Relaxed surfaces of S4B4As3 (P-3)

Miller indices refer to the conventional cell with roughly a = 6.1 Å, c = 23.0 Å. A slab's termination, or an adsorbate's site, needn't be the most stable one. Unless it was free, the lattice is the bulk crystal's, which may come from another functional.

A (0001) slab (12 As, 16 B and 16 S atoms), relaxed in r2SCAN+rVV10:
44
Lattice="6.1212 0 0 -3.0606 5.3011 0 0 0 34.2584" pbc="T T F"
As 4.073 0 6.94
As 1.024 1.774 6.94
As -2.036 3.527 6.94
As 0 0 8.305
As 3.061 1.767 8.326
As 0 3.534 8.327
S 3.061 0 12.04
S -1.53 2.651 12.04
S 1.53 2.65 12.04
S 0 0 12.055
B 1.532 0.885 12.877
B 4.589 0.885 12.877
B 0 3.534 12.873
B 3.06 3.532 12.877
B 1.532 0.885 14.575
B 4.589 0.885 14.575
B 0 3.534 14.571
B 3.061 3.532 14.575
S 0 1.767 15.405
S 3.061 1.767 15.411
S -1.53 4.417 15.405
S 1.53 4.417 15.405
S 0 3.534 18.847
S 1.531 0.884 18.854
S 4.591 0.884 18.854
S 3.061 3.534 18.854
B 0 1.769 19.684
B 3.061 1.767 19.687
B -1.528 4.416 19.684
B 1.528 4.416 19.684
B 0 1.769 21.381
B 3.061 1.767 21.386
B -1.528 4.416 21.381
B 1.528 4.417 21.381
S 0 0 22.203
S 3.06 0 22.218
S -1.53 2.65 22.218
S 1.531 2.651 22.218
As 3.061 1.767 25.931
As 0 3.534 25.932
As 0 0 25.953
As 2.049 0 27.318
As -1.025 1.774 27.318
As 2.037 3.527 27.318

A (0001) slab (12 As, 16 B and 16 S atoms), relaxed in r2SCAN+rVV10:
44
Lattice="6.1212 0 0 -3.0606 5.3011 0 0 0 34.2251" pbc="T T F"
S 1.531 0.884 6.947
S 4.591 0.884 6.947
S 0 3.534 6.94
S 3.061 3.534 6.947
B 0 1.769 7.777
B 3.061 1.767 7.78
B -1.528 4.416 7.777
B 1.528 4.416 7.777
B 0 1.769 9.474
B 3.061 1.767 9.479
B -1.528 4.416 9.474
B 1.528 4.417 9.474
S 0 0 10.296
S 3.06 0 10.311
S -1.53 2.65 10.311
S 1.531 2.651 10.311
As 0 0 14.046
As 3.061 1.767 14.024
As 0 3.534 14.025
As 2.049 0 15.411
As -1.025 1.774 15.411
As 2.037 3.527 15.411
As 4.073 0 18.814
As 1.024 1.774 18.814
As -2.036 3.527 18.814
As 0 0 20.179
As 3.061 1.767 20.2
As 0 3.534 20.201
S 0 0 23.929
S 3.061 0 23.914
S -1.53 2.651 23.914
S 1.53 2.65 23.914
B 0 3.534 24.747
B 1.532 0.885 24.751
B 4.589 0.885 24.751
B 3.06 3.532 24.751
B 1.532 0.885 26.448
B 4.589 0.885 26.448
B 0 3.534 26.445
B 3.061 3.532 26.448
S 0 1.767 27.278
S 3.061 1.767 27.285
S -1.53 4.417 27.278
S 1.53 4.417 27.278
